Relaxed crystal structures

CuCo3Ru4O12 (Im-3), relaxed in r2SCAN:
{"group": "Im-3", "cell": {"a": 7.38}, "sites": [["Cu", "2a", 0, 0, 0], ["Co", "6b", 0, 0.5, 0.5], ["Ru", "8c", 0.25, 0.25, 0.25], ["O", "24g", 0, 0.1747, 0.3163]]}

CuCo3Os4O12 (Im-3), relaxed in r2SCAN:
{"group": "Im-3", "cell": {"a": 7.434}, "sites": [["Cu", "2a", 0, 0, 0], ["Co", "6b", 0, 0.5, 0.5], ["Os", "8c", 0.25, 0.25, 0.25], ["O", "24g", 0, 0.1777, 0.3143]]}
